Relaxed crystal structures

KCoO2 (I-42d), relaxed in PBE:
{"group": "I-42d", "cell": {"a": 5.764, "c": 7.272}, "sites": [["Co", "4a", 0, 0, 0], ["K", "4b", 0, 0, 0.5], ["O", "8d", 0.121, 0.25, 0.125]]}

Fe2O(CO3)2 (P-1), relaxed in PBE:
{"group": "P-1", "cell": {"a": 4.955, "b": 4.983, "c": 8.2, "alpha": 85.93, "beta": 81.26, "gamma": 60.36}, "sites": [["Fe", "2i", 0.0652, 0.0064, 0.7829], ["C", "2i", 0.4163, 0.3455, 0.7117], ["O", "1a", 0, 0, 0], ["O", "2i", 0.1616, 0.3322, 0.7209], ["O", "2i", 0.3159, 0.9041, 0.2965], ["O", "2i", 0.404, 0.6108, 0.7077]]}

Fe2O2(CO3) (Imm2), relaxed in PBE:
{"group": "Imm2", "cell": {"a": 12.699, "b": 3.209, "c": 4.425}, "sites": [["Fe", "4c", 0.1602, 0, 0.488], ["C", "2a", 0, 0, 0.0111], ["O", "2a", 0, 0, 0.3078], ["O", "4c", 0.0891, 0, 0.8788], ["O", "4c", 0.2966, 0, 0.8352]]}

Fe2O2(CO3) (Cc), relaxed in PBE:
{"group": "Cc", "cell": {"a": 5.419, "b": 13.183, "c": 6.421, "beta": 126.17}, "sites": [["Fe", "4a", 0.459, 0.1323, 0.229], ["Fe", "4a", 0.6131, 0.8253, 0.3001], ["C", "4a", 0.0708, -0.0144, 0.0359], ["O", "4a", 0.3649, -0.0244, 0.1536], ["O", "4a", 0.9886, 0.0817, 1.0012], ["O", "4a", 0.8967, 0.9111, 0.974], ["O", "4a", 0.4112, 0.2108, 0.4434], ["O", "4a", 0.4689, 0.1869, 0.9834]]}

Cs2CoO3 (Cmcm), relaxed in PBE:
{"group": "Cmcm", "cell": {"a": 13.186, "b": 6.955, "c": 6.046}, "sites": [["Cs", "8g", 0.1503, 0.2852, 0.25], ["Co", "4c", 0, 0.8469, 0.25], ["O", "4a", 0, 0, 0], ["O", "8g", 0.1144, 0.7143, 0.25]]}

Fe2O2(CO3) (Amm2), relaxed in PBE:
{"group": "Amm2", "cell": {"a": 3.202, "b": 16.496, "c": 4.672}, "sites": [["Fe", "4d", 0, 0.1126, 0], ["C", "2a", 0, 0, 0.4808], ["O", "2a", 0, 0, 0.1963], ["O", "4d", 0, 0.069, 0.6027], ["O", "4e", 0.5, 0.1561, 0.0538]]}

Fe2O2(CO3) (Cmm2), relaxed in PBE:
{"group": "Cmm2", "cell": {"a": 10.775, "b": 6.009, "c": 4.68}, "sites": [["Fe", "4d", 0.1691, 0, 0], ["C", "2a", 0, 0, 0.4829], ["O", "2a", 0, 0, 0.1982], ["O", "4d", 0.1056, 0, 0.6045], ["O", "4c", 0.25, 0.25, 0.0591]]}

CoO (F-43m), relaxed in PBE:
{"group": "F-43m", "cell": {"a": 4.483}, "sites": [["Co", "4a", 0, 0, 0], ["O", "4c", 0.25, 0.25, 0.25]]}
